Relaxed structures: Fm-3m Pt(100) on Cmcm SnSe(010)

9 cells of Pt(100) on 4 of SnSe(010), with [01-1] along [001]; the film is strained by +1.9% and +1.3% in the plane and −2.7% along its normal. The learned potential PET-MAD placed the film on the substrate, for up to three pairs of terminations. DFT then relaxed up to 6 Å on each side of the interface, with the rest of the substrate held and the rest of the film rigid, and the same atoms of each slab alone.

The strained slab of Fm-3m Pt(100) alone (Pt54), relaxed in r2SCAN+rVV10:
54
Lattice="8.4568 0 0 0 8.5105 0 0 0 23.04" pbc="T T F"
Pt 1.732 1.694 6.812
Pt 4.551 1.695 6.812
Pt 7.37 1.694 6.812
Pt 1.732 4.532 6.813
Pt 4.551 4.532 6.812
Pt 7.37 4.532 6.813
Pt 1.732 7.368 6.812
Pt 4.551 7.368 6.813
Pt 7.37 7.368 6.813
Pt 0.323 0.276 8.686
Pt 3.142 0.276 8.685
Pt 5.961 0.276 8.685
Pt 0.323 3.113 8.685
Pt 3.141 3.113 8.685
Pt 5.961 3.113 8.685
Pt 0.323 5.95 8.686
Pt 3.142 5.95 8.686
Pt 5.96 5.95 8.686
Pt 1.731 1.694 10.583
Pt 4.55 1.694 10.582
Pt 7.369 1.694 10.583
Pt 1.731 4.531 10.583
Pt 4.55 4.531 10.583
Pt 7.369 4.531 10.583
Pt 1.731 7.368 10.583
Pt 4.55 7.368 10.583
Pt 7.369 7.368 10.583
Pt 0.321 0.275 12.473
Pt 3.14 0.275 12.473
Pt 5.959 0.275 12.473
Pt 0.321 3.112 12.473
Pt 3.14 3.112 12.473
Pt 5.959 3.112 12.473
Pt 0.321 5.949 12.473
Pt 3.14 5.949 12.473
Pt 5.959 5.949 12.473
Pt 1.732 1.693 14.382
Pt 4.551 1.693 14.382
Pt 7.37 1.693 14.382
Pt 1.732 4.53 14.382
Pt 4.551 4.53 14.382
Pt 7.37 4.53 14.382
Pt 1.732 7.367 14.382
Pt 4.551 7.367 14.382
Pt 7.37 7.367 14.382
Pt 0.324 0.277 16.243
Pt 3.143 0.277 16.243
Pt 5.962 0.277 16.243
Pt 0.324 3.114 16.243
Pt 3.143 3.114 16.243
Pt 5.962 3.114 16.243
Pt 0.324 5.951 16.243
Pt 3.143 5.951 16.243
Pt 5.962 5.951 16.243
